Relaxed crystal structures

Li2ZrAs2 (P-3m1), relaxed in r2SCAN:
{"group": "P-3m1", "cell": {"a": 3.981, "c": 6.789}, "sites": [["Zr", "1a", 0, 0, 0], ["Li", "2d", "1/3", "2/3", 0.3753], ["As", "2d", "1/3", "2/3", 0.7725]]}

SrMg2As2 (P-3m1), no spin, relaxed in r2SCAN:
{"group": "P-3m1", "cell": {"a": 4.414, "c": 7.415}, "sites": [["Sr", "1a", 0, 0, 0], ["Mg", "2d", "1/3", "2/3", 0.3717], ["As", "2d", "1/3", "2/3", 0.7373]]}

YbMg2As2 (P-3m1), relaxed in r2SCAN:
{"group": "P-3m1", "cell": {"a": 4.33, "c": 7.005}, "sites": [["Yb", "1a", 0, 0, 0], ["Mg", "2d", "1/3", "2/3", 0.3642], ["As", "2d", "1/3", "2/3", 0.7539]]}
